Relaxed surfaces of InGa3Sb4 (P-43m)

Miller indices refer to the conventional cell with roughly a = 6.3 Å. A slab's termination, or an adsorbate's site, needn't be the most stable one. Unless it was free, the lattice is the bulk crystal's, which may come from another functional.

A (100) slab (9 Ga, 3 In and 12 Sb atoms), relaxed in r2SCAN+rVV10:
24
Lattice="6.1442 0 0 0 6.1442 0 0 0 32.7727" pbc="T T F"
Ga 3.072 0 8.344
Sb 4.707 1.899 8.374
Sb 1.437 4.245 8.374
In 0 0 9.987
Ga 3.072 3.072 10.19
Sb 1.56 1.547 11.735
Sb 4.584 4.597 11.735
Ga 0 3.072 13.238
Ga 3.072 0 13.261
Sb 4.554 1.599 14.766
Sb 1.591 4.545 14.766
In 0 0 16.386
Ga 3.072 3.072 16.386
Sb 1.599 1.591 18.007
Sb 4.545 4.554 18.007
Ga 3.072 0 19.535
Ga 0 3.072 19.512
Sb 4.597 1.56 21.037
Sb 1.547 4.584 21.037
Ga 3.072 3.072 22.583
In 0 0 22.785
Sb 1.899 1.437 24.398
Ga 0 3.072 24.429
Sb 4.245 4.707 24.398

A (210) slab (24 Ga, 8 In and 32 Sb atoms), relaxed in r2SCAN+rVV10 with the first 20 atoms held:
64
Lattice="12.2885 0 0 0 13.7389 0 0 0 25.3311" pbc="T T F"
Ga 3.072 5.496 11.292
Ga 9.216 5.496 11.292
Ga 0 12.365 11.292
Ga 6.144 12.365 11.292
Sb 4.558 0.619 11.956
Sb 10.702 0.619 11.956
Sb 1.586 7.534 12.046
Sb 7.731 7.534 12.046
In 0 2.748 12.666
In 6.144 2.748 12.666
Ga 3.072 9.617 12.666
Ga 9.216 9.617 12.666
Sb 1.586 11.701 13.285
Sb 7.731 11.701 13.285
Sb 4.558 4.876 13.375
Sb 10.702 4.876 13.375
Ga 3.072 0 14.039
Ga 9.216 0 14.039
Ga 0 6.869 14.039
Ga 6.144 6.869 14.039
Sb 8.299 8.924 7.353
Sb 1.335 9.077 7.515
Sb 10.385 2.067 7.63
Sb 5.193 1.185 7.843
In 11.094 13.07 7.819
Ga 3.036 7.337 8.161
Ga 9.249 11.107 8.351
Ga 5.843 3.487 8.86
Sb 10.36 6.092 8.929
Ga 11.759 3.843 9.003
Ga 2.697 10.757 9.022
Sb 1.439 13.05 9.12
Sb 7.338 13.236 9.086
Sb 4.894 5.995 9.305
In 6.703 8.398 9.548
Ga 3.245 1.241 9.756
Ga 9.149 1.299 9.862
In 12.108 8.082 9.873
Sb 1.696 3.384 10.391
Sb 7.797 3.442 10.575
Sb 4.7 10.206 10.598
Sb 10.638 10.413 10.586
Sb 4.494 8.821 14.745
Sb 10.844 9.028 14.733
Sb 1.653 2.053 14.756
Sb 7.84 2.111 14.94
Ga 3.005 4.196 15.469
In 5.963 11.152 15.458
Ga 9.389 4.254 15.575
In 0.559 10.836 15.783
Sb 11.039 13.24 16.026
Sb 1.194 5.998 16.245
Sb 7.583 6.185 16.212
Ga 5.614 1.652 16.328
Ga 8.841 8.477 16.309
Sb 4.216 13.142 16.402
Ga 11.987 2.008 16.471
Ga 3.105 8.128 16.98
Ga 9.181 11.897 17.171
Sb 11.337 4.311 17.488
In 4.95 6.165 17.512
Sb 4.241 3.428 17.701
Sb 7.479 10.157 17.816
Sb 2.154 10.31 17.978

A (110) slab (15 Ga, 5 In and 20 Sb atoms), relaxed in r2SCAN+rVV10 with the first 16 atoms held:
40
Lattice="6.1442 0 0 0 8.6892 0 0 0 33.9621" pbc="T T F"
Ga 0 0 13.758
Sb 4.558 2.101 13.758
In 0 4.345 13.758
Sb 4.558 6.588 13.758
Sb 1.586 0 15.859
Ga 3.072 2.172 15.931
Ga 3.072 6.517 15.931
Sb 1.586 4.345 16.002
In 0 0 18.103
Sb 4.558 2.244 18.103
Ga 0 4.345 18.103
Sb 4.558 6.446 18.103
Sb 1.586 4.345 20.204
Sb 1.586 0 20.347
Ga 3.072 2.172 20.275
Ga 3.072 6.517 20.275
Sb 1.537 0 6.686
Sb 1.243 4.345 6.903
Ga 2.614 2.211 7.636
Ga 2.614 6.479 7.636
In 0.07 0 9.117
Ga 0.017 4.345 9.278
Sb 4.563 2.239 9.393
Sb 4.563 6.451 9.393
Sb 1.575 4.345 11.451
Sb 1.512 0 11.554
Ga 3.056 2.146 11.583
Ga 3.056 6.543 11.583
Ga 6.141 0 22.471
Sb 4.528 2.099 22.504
In 0.004 4.345 22.48
Sb 4.528 6.591 22.504
Sb 1.582 0 24.617
Ga 3.119 2.155 24.776
Sb 1.614 4.345 24.758
Ga 3.119 6.535 24.776
Ga 5.699 4.345 26.369
In 5.687 0 26.481
Sb 4.301 2.289 27.17
Sb 4.301 6.4 27.17
